Relaxed point defects in K3CaMg5Al3P8 (P1)

Each is one defect in a periodic cell, named by the atoms that it adds and removes. Nearby atoms may have rearranged, and its site needn't be the most stable one. Unless it was free, the lattice is the bulk crystal's, which may come from another functional.

P in place of one Ca atom (Al9Ca2K9Mg15P25, charge -1), relaxed in r2SCAN:
60
Lattice="-7.2421 -0.0698 7.5441 -7.2466 8.3544 -0.0098 -7.1628 -8.3218 -7.4639" pbc="T T T"
P -10.058 -1.086 -5.488
P -10.222 -5.163 -5.401
P -13.906 0.922 -5.257
Mg -7.804 -5.207 -4.729
Mg -11.465 -3.078 -4.746
Al -15.069 -1.064 -4.659
Mg -11.434 0.922 -4.692
Al -10.221 -5.163 -2.904
Al -6.648 1.14 -2.888
Mg -13.798 -3.134 -2.804
Mg -10.186 -1.084 -2.789
Mg -17.451 -1.004 -2.775
Al -13.887 1.089 -2.842
Al -10.359 3.065 -2.802
Mg -6.654 -3.139 -2.73
P -7.719 -0.881 -2.313
P -11.452 -7.163 -2.166
P -7.903 -5.307 -2.185
P -11.355 -3.231 -2.183
P -14.994 -0.968 -2.187
P -11.56 1.075 -2.101
P -4.105 -3.238 -1.961
P -7.986 3.084 -2.037
K -12.545 -1.133 0.002
K -19.79 -1.006 0.035
K -5.549 -1.013 0.028
K -9.055 0.9 0.041
K -1.844 1.068 -0.008
K -16.302 1.167 0.043
K -5.509 3.093 0.023
K -12.542 -5.18 0.084
K -12.879 3.131 0.058
Ca -9.182 5.121 0.149
Ca -16.262 -3.182 0.191
P -8.463 -2.204 0.969
P -6.815 5.302 1.998
P -10.171 7.24 2.033
P -13.934 -3.075 2.122
P -10.353 3.154 2.148
P -13.919 0.958 2.242
P -10.075 -1.21 2.257
P -6.703 1.029 2.337
P -14.068 5.282 2.287
P -17.606 3.017 2.365
Mg -11.44 0.971 2.74
Mg -4.191 1.007 2.73
Al -15.042 -1.08 2.836
Mg -7.943 3.176 2.808
Mg -11.516 5.273 2.819
Mg -11.476 -3.221 2.905
Mg -15.221 3.095 2.876
Al -7.777 -0.933 2.987
Al -10.331 3.1 4.623
Al -6.632 1.164 4.736
Mg -10.23 -1.123 4.846
Mg -13.934 5.163 4.878
P -11.532 1.094 5.301
P -7.747 -0.918 5.402
P -7.999 3.109 5.418
P -11.384 5.089 5.427

P in place of one Ca atom (Al9Ca2K9Mg15P25, charge -3), relaxed in r2SCAN:
60
Lattice="-7.2421 -0.0698 7.5441 -7.2466 8.3544 -0.0098 -7.1628 -8.3218 -7.4639" pbc="T T T"
P -9.997 -1.097 -5.69
P -10.161 -5.199 -5.45
P -13.809 0.903 -5.252
Mg -7.736 -5.214 -4.762
Mg -11.35 -3.022 -4.792
Al -15.027 -1.062 -4.689
Mg -11.3 0.758 -4.575
Al -10.184 -5.216 -2.981
Mg -13.782 -3.156 -2.866
Al -6.671 1.195 -2.853
Mg -6.54 -3.121 -2.803
Mg -17.409 -1.019 -2.769
Al -13.829 1.092 -2.849
Al -10.37 3.086 -2.758
P -11.38 -3.343 -2.32
P -7.682 -0.872 -2.334
P -11.427 -7.203 -2.198
P -7.862 -5.306 -2.227
P -14.959 -0.973 -2.239
P -11.535 1.068 -2.027
P -7.969 3.129 -2.003
P -4.077 -3.238 -1.908
Mg -10.148 -1.233 -1.874
K -5.576 -1.102 0.033
K -19.76 -0.996 0.025
K -1.796 1.037 -0.015
K -16.308 1.26 0.041
K -5.485 3.099 0.046
K -12.431 -5.125 0.058
Ca -16.22 -3.204 0.145
K -12.876 -0.933 0.07
K -9.026 0.96 0.105
K -12.886 3.2 0.096
Ca -9.152 5.138 0.118
P -10.121 -2.204 0.475
P -6.777 5.29 1.973
P -10.132 7.222 2.037
P -13.928 -3.05 2.127
P -10.305 3.154 2.184
P -10.022 -0.96 2.313
P -6.673 0.944 2.315
P -13.981 1.048 2.298
P -13.912 5.319 2.321
Mg -11.348 -3.143 2.486
P -17.631 2.945 2.457
Mg -4.168 0.977 2.691
Al -15.109 -1.059 2.849
Mg -11.504 1.019 2.797
Mg -7.888 3.126 2.787
Mg -15.24 3.256 2.865
Mg -11.479 5.244 2.874
Al -7.774 -1.09 2.992
Al -6.621 1.084 4.711
Al -10.283 3.082 4.652
Mg -10.283 -1.144 4.821
Mg -13.808 5.157 4.856
P -7.745 -0.963 5.431
P -11.539 1.124 5.366
P -7.94 3.064 5.398
P -11.267 5.08 5.516

P in place of one Ca atom (Al9Ca2K9Mg15P25, charge -5), loosely relaxed in r2SCAN:
60
Lattice="-7.2421 -0.0698 7.5441 -7.2466 8.3544 -0.0098 -7.1628 -8.3218 -7.4639" pbc="T T T"
P -10.222 -5.195 -5.805
P -10.049 -1.157 -5.458
P -13.888 0.844 -5.237
Mg -8 -5.249 -4.702
Mg -11.339 -3.275 -4.714
Al -15.074 -1.133 -4.655
Mg -11.39 0.812 -4.635
Mg -13.867 -3.25 -2.839
Mg -17.503 -1.01 -2.757
Al -13.829 0.953 -2.836
Al -10.399 3.065 -2.797
Mg -6.744 -3.124 -2.585
Mg -10.036 -1.251 -2.571
P -7.542 -0.631 -2.489
P -7.739 -5.47 -2.259
P -11.506 -3.27 -2.232
P -15 -1.068 -2.176
P -11.6 -7.359 -2.075
P -11.496 1.014 -2.064
P -8.024 3.179 -2.079
P -4.13 -3.228 -1.969
Al -9.52 -4.152 -1.341
P -8.405 -2.346 -0.671
K -12.516 -1.194 0.017
K -5.547 -1.04 0.034
K -9.024 0.817 0.01
K -1.836 0.965 -0.047
K -16.357 1.072 -0.019
K -5.605 3.063 0.004
K -12.642 -5.266 0.077
K -19.825 -1.126 0.076
K -12.884 3.235 0.051
Ca -9.159 5.173 0.063
Ca -16.285 -3.253 0.151
P -6.818 5.218 2.008
P -13.963 1.082 2.147
P -10.32 3.143 2.133
P -10.164 7.253 2.075
P -13.983 -3.096 2.16
P -10.202 -1.116 2.28
P -6.727 0.865 2.325
P -13.904 5.31 2.322
P -17.693 2.983 2.38
Mg -11.477 0.979 2.743
Mg -15.287 3.281 2.713
Al -15.025 -1.032 2.76
Mg -7.919 3.032 2.777
Mg -11.507 -3.184 2.885
Al -7.929 -1.164 2.912
Mg -4.129 1.207 2.88
Mg -11.479 5.244 2.868
Al -13.863 1.323 4.549
Al -10.295 3.091 4.637
Al -6.667 0.927 4.727
Mg -10.366 -1.063 4.779
Mg -13.84 5.16 4.818
P -11.578 1.206 5.316
P -7.879 -1.063 5.414
P -7.993 2.983 5.372
P -11.304 5.065 5.488

P in place of one Ca atom (Al9Ca2K9Mg15P25, charge -2, atomic moments summing to 0.5 μB), loosely relaxed in r2SCAN:
60
Lattice="-7.2421 -0.0698 7.5441 -7.2466 8.3544 -0.0098 -7.1628 -8.3218 -7.4639" pbc="T T T"
P -10.001 -1.106 -5.61
P -10.187 -5.178 -5.403
P -13.826 0.915 -5.243
Mg -7.754 -5.205 -4.742
Mg -11.379 -3.018 -4.746
Al -15.034 -1.057 -4.676
Mg -11.327 0.782 -4.593
Al -10.198 -5.207 -2.935
Al -6.65 1.188 -2.86
Mg -13.807 -3.148 -2.837
Mg -6.55 -3.136 -2.785
Mg -17.423 -1.013 -2.773
Al -13.844 1.093 -2.84
Al -10.338 3.065 -2.774
P -7.645 -0.879 -2.308
P -11.445 -7.195 -2.189
P -7.872 -5.299 -2.198
P -11.397 -3.314 -2.237
P -14.974 -0.963 -2.218
Mg -10.127 -1.183 -2.084
P -4.07 -3.246 -1.958
P -11.53 1.067 -2.034
P -7.956 3.119 -2.02
K -5.513 -1.08 0.026
K -19.771 -1.004 0.026
K -12.832 -0.962 0.048
K -1.798 1.053 -0.007
K -16.312 1.204 0.044
K -5.479 3.105 0.039
K -12.473 -5.177 0.092
K -9.019 0.974 0.08
K -12.865 3.187 0.086
Ca -9.142 5.134 0.123
Ca -16.241 -3.192 0.168
P -10.062 -2.224 0.44
P -6.773 5.298 1.997
P -10.133 7.228 2.034
P -13.893 -3.057 2.127
P -10.3 3.166 2.166
P -10.07 -0.983 2.274
P -6.686 0.945 2.302
P -13.97 1.02 2.288
P -13.938 5.318 2.271
P -17.6 2.939 2.432
Mg -11.338 -3.186 2.673
Mg -4.175 0.982 2.702
Mg -11.505 1.052 2.775
Mg -7.888 3.135 2.787
Al -15.08 -1.076 2.863
Mg -15.211 3.222 2.856
Mg -11.491 5.252 2.856
Al -7.764 -1.087 2.962
Al -10.281 3.098 4.64
Al -6.633 1.098 4.701
Mg -10.286 -1.127 4.838
Mg -13.821 5.155 4.828
P -11.522 1.122 5.341
P -7.763 -0.958 5.384
P -7.951 3.069 5.4
P -11.286 5.086 5.497

P in place of one Ca atom (Al9Ca2K9Mg15P25, charge -4, atomic moments summing to 0.3 μB), relaxed in r2SCAN:
60
Lattice="-7.2421 -0.0698 7.5441 -7.2466 8.3544 -0.0098 -7.1628 -8.3218 -7.4639" pbc="T T T"
P -10.234 -5.209 -5.789
P -10.108 -1.161 -5.495
P -13.919 0.86 -5.221
Mg -8.03 -5.261 -4.681
Mg -11.361 -3.298 -4.72
Mg -11.428 0.87 -4.695
Al -15.08 -1.136 -4.63
Mg -13.859 -3.24 -2.813
Al -13.852 0.969 -2.832
Al -10.383 3.079 -2.823
Mg -6.608 -3.185 -2.662
Mg -10.175 -1.126 -2.734
Mg -17.517 -1.019 -2.739
P -7.645 -0.741 -2.535
P -7.726 -5.415 -2.205
P -11.462 -3.196 -2.21
P -15.004 -1.053 -2.155
P -11.601 -7.359 -2.072
P -11.515 1.053 -2.1
P -4.092 -3.23 -1.98
P -8.022 3.15 -2.048
Al -9.452 -3.999 -1.368
P -8.19 -2.096 -0.829
K -12.617 -5.266 0.048
K -12.543 -1.145 0.023
K -9.064 0.866 0.029
K -1.83 0.958 -0.034
K -16.37 1.112 -0.022
K -5.606 3.074 0.03
Ca -16.315 -3.301 0.123
K -19.863 -1.126 0.067
K -5.437 -1.018 0.066
K -12.842 3.183 0.087
Ca -9.15 5.168 0.109
P -6.821 5.214 2.044
P -13.974 -3.151 2.135
P -10.161 7.236 2.094
P -10.194 -1.111 2.249
P -10.336 3.12 2.163
P -6.728 0.857 2.322
P -13.999 0.987 2.275
P -17.654 3.002 2.348
P -13.93 5.275 2.292
Al -15.09 -1.148 2.702
Mg -11.469 -3.174 2.842
Mg -11.491 0.954 2.785
Mg -7.926 3.021 2.8
Mg -15.253 3.222 2.779
Al -7.921 -1.17 2.897
Mg -4.137 1.189 2.886
Mg -11.495 5.231 2.871
Al -6.662 0.916 4.727
Al -13.877 1.263 4.67
Al -10.309 3.081 4.655
Mg -10.338 -1.075 4.763
Mg -13.851 5.149 4.808
P -7.876 -1.074 5.402
P -11.58 1.168 5.359
P -7.994 2.981 5.389
P -11.329 5.051 5.49

P in place of one Ca atom (Al9Ca2K9Mg15P25, charge +2, atomic moments summing to 0.5 μB), loosely relaxed in r2SCAN:
60
Lattice="-7.2421 -0.0698 7.5441 -7.2466 8.3544 -0.0098 -7.1628 -8.3218 -7.4639" pbc="T T T"
P -10.042 -1.049 -5.52
P -10.229 -5.149 -5.424
P -13.887 0.953 -5.321
Mg -11.461 -3.06 -4.782
Mg -11.435 0.916 -4.808
Mg -7.826 -5.205 -4.748
Al -15.041 -1.071 -4.703
Al -10.237 -5.158 -2.931
Al -13.896 1.12 -2.914
Al -6.608 1.058 -2.857
Mg -13.786 -3.133 -2.837
Mg -10.196 -1.052 -2.834
Mg -17.43 -0.98 -2.805
Mg -6.759 -3.167 -2.674
Al -10.264 3.199 -2.729
P -7.742 -0.902 -2.261
P -11.496 1.197 -2.294
P -11.455 -7.157 -2.19
P -7.923 -5.325 -2.194
P -11.335 -3.202 -2.204
P -14.958 -0.95 -2.246
P -7.93 3.087 -2.05
P -4.126 -3.204 -1.956
K -12.554 -1.087 -0.069
K -12.577 -5.153 0.022
K -19.766 -1.017 0.001
K -5.514 -1.019 0.01
K -9.068 0.891 -0.002
K -16.261 1.115 -0.027
K -1.832 1.083 -0.016
K -12.847 3.071 0.015
K -5.478 3.076 0.017
Ca -16.261 -3.199 0.139
Ca -9.127 5.155 0.172
P -9.115 -3.211 1.485
P -6.797 5.294 1.964
P -10.173 7.226 1.998
P -13.965 -3.07 2.113
P -10.325 3.073 2.103
P -10.008 -1.302 2.236
P -14.212 5.289 2.168
P -13.918 0.898 2.252
P -6.712 0.955 2.29
P -17.429 3.328 2.276
Mg -4.184 1.006 2.701
Mg -11.489 0.974 2.766
Mg -7.905 3.149 2.768
Mg -11.391 5.196 2.817
Al -15.061 -1.108 2.865
Mg -11.668 -3.11 3.04
Al -7.766 -0.965 3.042
Mg -15.04 2.983 2.971
Al -10.288 3.069 4.6
Al -6.62 1.157 4.708
Mg -10.211 -1.113 4.912
Mg -13.874 5.156 4.897
P -11.5 1.072 5.295
P -7.726 -0.951 5.4
P -7.979 3.092 5.376
P -11.351 5.077 5.373

P in place of one Mg atom (Al9Ca3K9Mg14P25, charge +1), loosely relaxed in r2SCAN:
60
Lattice="-7.2421 -0.0698 7.5441 -7.2466 8.3544 -0.0098 -7.1628 -8.3218 -7.4639" pbc="T T T"
P -10.041 -1.12 -5.424
P -10.254 -5.181 -5.327
P -13.853 0.956 -5.194
Mg -7.845 -5.24 -4.671
Mg -11.458 -3.085 -4.697
Mg -11.32 0.985 -4.733
Al -15.031 -1.06 -4.607
Al -10.254 -5.21 -2.862
Al -6.607 0.98 -2.936
Mg -10.205 -1.025 -2.808
Al -13.851 1.111 -2.797
Al -10.356 3.183 -2.832
Mg -13.8 -3.15 -2.727
Mg -6.552 -3.209 -2.746
Mg -17.434 -1.007 -2.735
P -7.931 3.097 -2.472
P -14.955 -0.946 -2.165
P -11.494 1.184 -2.171
P -11.473 -7.183 -2.126
P -7.933 -5.268 -2.06
P -7.749 -1.015 -2.141
P -11.291 -3.22 -2.036
P -4.061 -3.19 -1.997
Ca -9.069 -3.053 -0.015
K -12.613 -1.065 0.021
K -5.419 -1.003 0.03
K -9.029 1.104 -0.025
K -1.852 1.059 0.022
K -5.544 3.094 0.012
K -12.633 -5.274 0.109
K -19.812 -1.018 0.069
K -16.212 1.026 0.091
Ca -16.283 -3.25 0.204
K -12.849 3.04 0.167
Ca -9.187 5.267 0.246
P -10.088 -1.102 2.07
P -6.788 5.291 2.067
P -10.162 7.239 2.095
P -13.897 -3.205 2.157
P -10.335 3.143 2.161
P -14.123 5.319 2.195
P -13.906 0.692 2.295
P -6.73 0.958 2.311
P -17.336 3.226 2.257
Mg -11.444 0.93 2.751
Mg -4.232 0.981 2.762
Mg -7.927 3.144 2.834
P -15.141 3.346 2.792
Mg -11.439 -3.059 2.864
Al -15.019 -1.253 2.907
Al -7.909 -1 2.937
Mg -11.514 5.218 2.865
Al -10.327 3.089 4.641
Al -6.658 1.106 4.72
Mg -10.252 -1.038 4.757
Mg -13.838 5.256 4.83
P -11.543 1.105 5.345
P -7.786 -0.949 5.378
P -7.991 3.074 5.435
P -11.348 5.091 5.482

P in place of one Mg atom (Al9Ca3K9Mg14P25, charge +2, atomic moments summing to 0.5 μB), loosely relaxed in r2SCAN:
60
Lattice="-7.2421 -0.0698 7.5441 -7.2466 8.3544 -0.0098 -7.1628 -8.3218 -7.4639" pbc="T T T"
P -10.224 -5.127 -5.329
P -10.157 -0.912 -5.287
P -13.848 0.976 -5.13
Mg -7.841 -5.119 -4.653
Mg -11.461 -3.053 -4.652
P -11.408 1.009 -4.697
Al -15.032 -1.117 -4.574
Al -10.268 -5.206 -2.854
Mg -17.466 -1.01 -2.774
Al -14.01 1.111 -2.751
Al -6.606 1.145 -2.81
Al -10.22 3.229 -2.798
Mg -13.781 -3.174 -2.719
Mg -6.567 -3.125 -2.74
Mg -10.18 -1.064 -2.712
P -11.524 1.162 -2.456
P -11.476 -7.18 -2.146
P -14.992 -0.974 -2.117
P -7.728 -0.93 -2.134
P -7.933 3.128 -2.076
P -7.937 -5.236 -2.047
P -11.275 -3.22 -1.992
P -4.07 -3.199 -2.03
Ca -16.271 -3.278 0.027
Ca -8.972 -3.061 0.017
K -12.628 -1.026 0.034
K -5.359 -0.987 0.03
K -9.036 1.043 0.045
K -1.822 1.045 -0.01
K -5.489 3.111 0.047
K -12.7 -5.271 0.1
K -19.836 -1.01 0.056
K -16.317 1.029 0.057
K -12.716 3.08 0.061
Ca -9.078 5.199 0.151
P -14.009 -3.025 2.145
P -10.103 -1.208 2.067
P -10.301 3.122 2.145
P -14.008 5.257 2.092
P -6.746 5.292 2.105
P -10.094 7.25 2.068
P -13.936 0.928 2.325
P -6.721 0.912 2.294
P -17.625 2.931 2.329
Mg -4.215 0.99 2.735
Mg -11.42 0.927 2.765
Mg -7.896 3.114 2.81
Mg -11.492 5.226 2.789
Mg -11.519 -3.15 2.854
Al -7.846 -1.12 2.876
Mg -15.108 3.094 2.859
Al -15.046 -1.048 2.964
Al -10.315 3.098 4.613
Mg -10.226 -1.071 4.729
Al -6.662 1.063 4.686
Mg -13.836 5.171 4.757
P -7.765 -0.997 5.333
P -11.514 1.109 5.336
P -7.983 3.058 5.421
P -11.338 5.093 5.452

K in place of one P atom (Al9Ca3K10Mg15P23, charge +2), relaxed in r2SCAN:
60
Lattice="-7.2421 -0.0698 7.5441 -7.2466 8.3544 -0.0098 -7.1628 -8.3218 -7.4639" pbc="T T T"
K -6.844 -7.441 -6.897
P -10.08 -1.097 -5.411
P -13.877 -2.968 -5.295
P -10.221 -5.222 -5.247
Mg -11.23 1.017 -4.654
Mg -11.389 -3.092 -4.607
Mg -7.878 -5.043 -4.503
Al -15.054 -1.144 -4.375
Al -13.894 1.062 -2.864
Al -10.245 -5.234 -2.763
Al -6.694 1.147 -2.845
Al -10.302 3.192 -2.845
Mg -6.547 -3.109 -2.677
Mg -17.434 -1.031 -2.684
Mg -10.198 -1.003 -2.746
Mg -13.746 -3.179 -2.65
P -7.747 -0.923 -2.158
P -11.542 1.168 -2.186
P -7.979 3.13 -2.088
P -11.507 -7.207 -2.005
P -7.906 -5.284 -2.019
P -11.228 -3.193 -2.002
P -4.061 -3.176 -1.99
P -14.962 -0.993 -2.016
K -2.444 1.129 -0.096
K -19.579 -1.411 -0.014
K -5.423 -0.997 0.043
K -9.043 1.043 0.046
K -12.521 -4.947 0.061
K -12.59 -0.974 0.067
K -16.267 1.037 0.093
K -12.723 3.092 0.089
K -5.554 3.102 0.068
Ca -9.093 5.201 0.119
Ca -16.221 -3.218 0.195
Ca -9.027 -3.114 0.205
P -10.079 -1.124 2.128
P -10.041 7.291 2.128
P -13.937 -3.073 2.193
P -17.555 3.148 2.218
P -10.263 3.147 2.155
P -13.966 5.313 2.153
P -13.974 0.924 2.309
P -6.704 0.934 2.355
Mg -11.458 0.966 2.726
Mg -15.127 3.134 2.849
Mg -11.459 5.245 2.808
Mg -11.457 -3.095 2.905
Al -15.065 -1.097 2.934
Al -7.841 -1.09 2.934
Mg -4.229 0.951 2.871
Mg -7.879 3.143 2.86
Al -10.313 3.073 4.598
Mg -10.256 -1.043 4.739
Al -6.669 1.059 4.735
Mg -13.845 5.149 4.765
P -11.613 1.127 5.261
P -11.302 5.038 5.441
P -7.775 -0.985 5.451
P -7.973 3.016 5.51

K in place of one P atom (Al9Ca3K10Mg15P23, charge +4), relaxed in r2SCAN:
60
Lattice="-7.2421 -0.0698 7.5441 -7.2466 8.3544 -0.0098 -7.1628 -8.3218 -7.4639" pbc="T T T"
P -10.149 -5.117 -5.168
P -13.86 -3.048 -5.242
P -9.981 -1.132 -5.25
P -13.851 0.871 -5.183
Mg -7.697 -5.338 -4.744
Mg -11.429 0.936 -4.739
Mg -11.465 -3.073 -4.606
Al -15.009 -1.095 -4.524
Mg -8.726 -3.133 -3.479
Al -9.968 2.706 -2.98
Al -13.897 1.097 -2.793
Al -6.61 1.117 -2.814
Al -10.277 -5.357 -2.721
Mg -17.399 -1.043 -2.706
Mg -13.733 -3.16 -2.613
Mg -10.209 -0.83 -2.641
K -5.472 -3.336 -2.395
P -7.698 -0.972 -2.159
P -7.943 -5.263 -2.057
P -14.929 -0.955 -2.087
P -11.529 1.272 -2.072
P -7.883 3.131 -2.06
P -11.472 -7.274 -2.042
P -15.104 -5.28 -1.962
P -11.108 -3.198 -1.935
Ca -8.801 -3.05 0.021
K -12.624 -0.925 0.03
K -12.676 -5.362 0.102
K -19.769 -1.109 0.107
K -5.355 -0.814 0.114
K -16.283 1.01 0.113
K -1.818 1.045 0.064
K -8.95 1.066 0.118
K -5.413 3.12 0.128
Ca -16.26 -3.201 0.151
K -12.729 3.017 0.227
Ca -8.838 5.191 0.448
P -13.99 -3.076 2.115
P -13.879 5.318 2.078
P -10.071 7.234 2.103
P -10.042 -1.107 2.152
P -10.212 3.169 2.184
Mg -11.48 -3.085 2.268
P -13.899 0.999 2.334
P -17.519 3.117 2.331
P -6.651 0.928 2.385
Mg -11.417 1.038 2.749
Mg -4.154 0.964 2.836
Mg -15.034 3.226 2.819
Mg -11.419 5.249 2.846
Al -7.729 -1.121 2.909
Al -14.921 -1.003 2.885
Mg -7.821 3.097 2.922
Mg -9.995 -0.633 4.618
Al -10.248 3.135 4.665
Al -6.637 1.051 4.776
Mg -13.749 5.162 4.776
P -7.723 -1.055 5.399
P -11.527 1.156 5.37
P -11.297 5.082 5.504

K in place of one P atom (Al9Ca3K10Mg15P23, charge -2), relaxed in r2SCAN:
60
Lattice="-7.2421 -0.0698 7.5441 -7.2466 8.3544 -0.0098 -7.1628 -8.3218 -7.4639" pbc="T T T"
K -7.196 -7.951 -6.777
P -9.924 -1.162 -5.417
P -10.254 -5.107 -5.148
Mg -11.083 1.035 -5.076
Mg -11.515 -3.002 -4.577
Mg -7.797 -5.178 -4.35
Al -14.909 -1.08 -4.063
Al -13.438 1.032 -4.042
Al -10.274 3.157 -2.967
Al -6.71 1.179 -2.862
Mg -10.218 -0.925 -2.844
Al -10.281 -5.021 -2.678
Mg -6.573 -3.062 -2.667
Mg -13.888 -3.313 -2.576
Mg -17.462 -1.099 -2.644
P -11.529 1.212 -2.42
P -7.737 -0.85 -2.162
P -7.962 3.147 -2.122
P -11.503 -7.177 -2.007
P -4.022 -3.181 -2.022
P -11.424 -3.081 -1.966
P -8.122 -4.861 -1.795
P -15.217 -1.427 -1.708
K -12.648 -0.889 -0.053
K -16.136 1.05 -0.073
K -12.76 3.037 -0.086
K -19.464 -1.342 0.049
K -5.377 -1.007 0.027
K -9.11 1.067 -0.04
K -2.553 1.345 -0.009
Ca -9.119 -3.079 0.137
K -5.571 3.141 0.107
K -12.644 -5.164 0.22
Ca -9.09 5.207 0.198
Ca -16.147 -3.234 0.313
P -10.069 -1.069 2.133
P -10.298 3.143 2.13
P -17.383 3.268 2.124
P -13.913 5.342 2.11
P -6.824 5.282 2.185
P -9.986 7.308 2.187
P -13.865 -3.063 2.253
P -6.66 0.903 2.333
P -13.943 0.954 2.29
Mg -11.467 0.97 2.721
Mg -7.889 3.069 2.833
Mg -15.044 3.183 2.786
Mg -11.445 5.288 2.796
Mg -11.428 -3.093 2.87
Al -14.975 -1.117 2.926
Al -7.818 -1.099 2.894
Mg -4.146 1.001 2.923
Al -10.34 3.059 4.577
Mg -10.236 -1.045 4.737
Al -6.645 1.011 4.742
Mg -13.846 5.131 4.732
P -11.621 1.109 5.261
P -7.758 -1.037 5.4
P -11.403 4.976 5.417
P -8.03 2.868 5.47

K in place of one P atom (Al9Ca3K10Mg15P23, charge -4), loosely relaxed in r2SCAN:
60
Lattice="-7.2421 -0.0698 7.5441 -7.2466 8.3544 -0.0098 -7.1628 -8.3218 -7.4639" pbc="T T T"
P -10.038 -1.076 -5.385
P -10.287 -5.125 -5.278
P -13.927 0.979 -5.13
Mg -7.864 -5.141 -4.682
Mg -11.4 1.004 -4.749
Mg -11.469 -3.056 -4.623
Al -15.069 -1.088 -4.455
Al -10.287 3.136 -2.967
Al -6.664 1.162 -2.881
Al -10.208 -5.234 -2.814
Mg -6.498 -3.146 -2.788
Mg -17.471 -1.005 -2.779
Mg -10.18 -1.025 -2.766
Al -13.853 1.161 -2.76
Mg -13.825 -3.131 -2.654
P -4.048 -3.231 -2.165
P -7.705 -0.964 -2.225
P -11.484 1.145 -2.195
P -8.001 3.082 -2.216
P -11.317 -7.169 -2.132
P -7.857 -5.187 -2.095
P -14.961 -0.898 -2.074
P -11.276 -3.215 -2.016
P -15.304 -5 -1.898
K -5.263 -1.006 -0.108
K -2.314 1.411 -0.062
K -12.761 -5.367 -0.02
Ca -9.03 -3.17 0.016
K -19.363 -1.001 -0.029
K -12.624 -1.029 0.002
K -8.995 1.026 -0.016
K -16.222 1.089 0.044
K -12.657 3.004 0.021
K -5.664 3.237 0.001
Ca -9.257 4.867 0.043
K -7.724 7.671 0.043
Ca -16.291 -3.157 0.08
P -13.966 5.189 1.729
P -10.119 -1.207 1.807
P -13.938 -3.083 2.097
P -17.533 3.093 2.128
P -10.128 7.225 2.099
P -6.729 0.844 2.192
P -10.29 3.098 2.201
P -6.782 5.306 2.204
P -13.906 0.901 2.267
Al -7.861 -1.273 2.639
Mg -11.414 -3.101 2.779
Mg -11.342 0.832 2.79
Mg -4.322 0.983 2.838
Mg -15.07 3.179 2.778
Mg -11.636 5.217 2.816
Al -15.015 -1.115 2.886
Mg -7.858 2.956 3.033
Al -7.004 0.15 4.662
Al -10.37 3.178 4.659
Mg -9.656 -1.171 4.845
Mg -14.2 5.609 5.004
P -11.605 1.142 5.28
P -11.467 5.13 5.419

K in place of one P atom (Al9Ca3K10Mg15P23, charge +3, atomic moments summing to 0.3 μB), relaxed in r2SCAN:
60
Lattice="-7.2421 -0.0698 7.5441 -7.2466 8.3544 -0.0098 -7.1628 -8.3218 -7.4639" pbc="T T T"
P -9.975 -1.119 -5.275
P -10.153 -5.122 -5.196
P -13.824 0.887 -5.195
Mg -7.702 -5.338 -4.728
Mg -11.374 1.008 -4.732
Mg -11.469 -3.064 -4.647
Al -14.993 -1.085 -4.557
Mg -8.743 -3.121 -3.458
Al -10.066 3.043 -2.939
Al -13.862 1.112 -2.797
Al -6.598 1.121 -2.802
Al -10.291 -5.359 -2.744
Mg -13.731 -3.157 -2.657
Mg -17.378 -1.049 -2.721
Mg -10.232 -0.789 -2.67
K -5.633 -3.278 -2.215
P -11.472 -7.276 -2.06
P -7.982 -5.281 -2.061
P -14.905 -0.952 -2.11
P -7.749 -0.936 -2.148
P -11.517 1.335 -2.123
P -7.864 3.14 -2.072
P -15.085 -5.276 -1.976
P -11.122 -3.191 -1.989
K -12.588 -0.954 0.038
K -1.798 1.031 0.041
K -12.655 -5.311 0.1
Ca -8.905 -3.137 0.131
K -19.76 -1.089 0.097
K -5.367 -0.83 0.124
K -16.248 0.991 0.096
K -8.975 1.082 0.085
K -5.419 3.105 0.1
Ca -16.233 -3.21 0.161
K -12.705 3 0.232
Ca -8.887 5.165 0.336
P -10.031 -1.127 2.141
P -13.876 5.309 2.088
P -10.063 7.229 2.094
P -13.977 -3.076 2.176
P -17.458 3.131 2.236
P -10.217 3.146 2.198
P -6.709 5.276 2.167
P -13.861 0.978 2.338
P -6.655 0.932 2.366
Mg -11.461 -3.111 2.487
Mg -11.371 0.987 2.79
Mg -4.155 0.955 2.816
Mg -15.012 3.185 2.845
Mg -11.411 5.236 2.844
Al -7.736 -1.117 2.913
Al -14.923 -0.996 2.909
Mg -7.825 3.104 2.898
Mg -10.071 -0.899 4.68
Al -10.24 3.104 4.672
Al -6.637 1.049 4.76
Mg -13.741 5.162 4.787
P -7.707 -1.041 5.383
P -11.497 1.096 5.379
P -11.272 5.072 5.507
